Relaxed structures: bilayer V2AgS4

The layers stand free in vacuum.

The bilayer (2 Ag, 8 S and 4 V atoms), relaxed in r2SCAN+rVV10:
14
Lattice="3.2034 0 0 -1.6017 2.7742 0 0 0 37.8" pbc="T T F"
S 0 0 7.2
V 1.602 0.925 8.642
S 0 0 10.094
Ag 0 0 12.511
S 1.602 0.925 14.495
V 0 0 15.966
S 1.602 0.925 17.391
S 0 0 20.402
V 1.602 0.925 21.836
S 0 0 23.286
Ag 0 0 25.703
S 1.602 0.925 27.69
V 0 0 29.162
S 1.602 0.925 30.6

One layer alone (1 Ag, 4 S and 2 V atoms), relaxed in r2SCAN+rVV10:
7
Lattice="3.2034 0 0 -1.6017 2.7742 0 0 0 37.8" pbc="T T F"
S 0 0 20.396
V 1.602 0.925 21.837
S 0 0 23.288
Ag 0 0 25.705
S 1.602 0.925 27.69
V 0 0 29.163
S 1.602 0.925 30.599
